Relaxed structures: Fm-3m Cu(111) on Fm-3m CeO2(111)

7 cells of Cu(111) on 3 of CeO2(111), with [2-31] along [1-21]; the film is strained by −0.5% and −0.5% in the plane and +0.3% along its normal. The learned potential PET-MAD placed the film on the substrate, for up to three pairs of terminations. DFT then relaxed up to 6 Å on each side of the interface, with the rest of the substrate held and the rest of the film rigid, and the same atoms of each slab alone.

The strained slab of Fm-3m Cu(111) alone (Cu42), relaxed in r2SCAN+rVV10:
42
Lattice="0 6.6408 0 -5.7511 -3.3204 0 0 0 24" pbc="T T F"
Cu -3.383 -1.682 6.868
Cu -5.027 0.215 6.868
Cu -2.562 0.69 6.868
Cu -0.097 1.164 6.868
Cu -4.205 2.587 6.868
Cu -1.74 3.061 6.868
Cu -0.919 5.433 6.868
Cu -4.749 -1.209 8.91
Cu -2.285 -0.735 8.91
Cu -3.928 1.162 8.91
Cu -1.463 1.637 8.91
Cu -5.571 3.06 8.91
Cu -3.106 3.534 8.91
Cu -0.641 4.008 8.91
Cu -3.646 -0.26 10.961
Cu -1.182 0.214 10.961
Cu -5.29 1.637 10.961
Cu -2.825 2.112 10.961
Cu -0.36 2.586 10.961
Cu -4.468 4.009 10.961
Cu -2.003 4.483 10.961
Cu -3.375 -1.676 13.018
Cu -5.019 0.222 13.018
Cu -2.554 0.696 13.018
Cu -0.089 1.17 13.018
Cu -4.197 2.593 13.018
Cu -1.732 3.068 13.018
Cu -0.911 5.439 13.018
Cu -4.736 -1.2 15.058
Cu -2.271 -0.726 15.058
Cu -3.914 1.171 15.058
Cu -1.45 1.646 15.058
Cu -5.557 3.069 15.058
Cu -3.093 3.543 15.058
Cu -0.628 4.017 15.058
Cu -3.641 -0.252 17.094
Cu -1.176 0.223 17.094
Cu -5.284 1.646 17.094
Cu -2.82 2.12 17.094
Cu -0.355 2.594 17.094
Cu -4.463 4.017 17.094
Cu -1.998 4.492 17.094
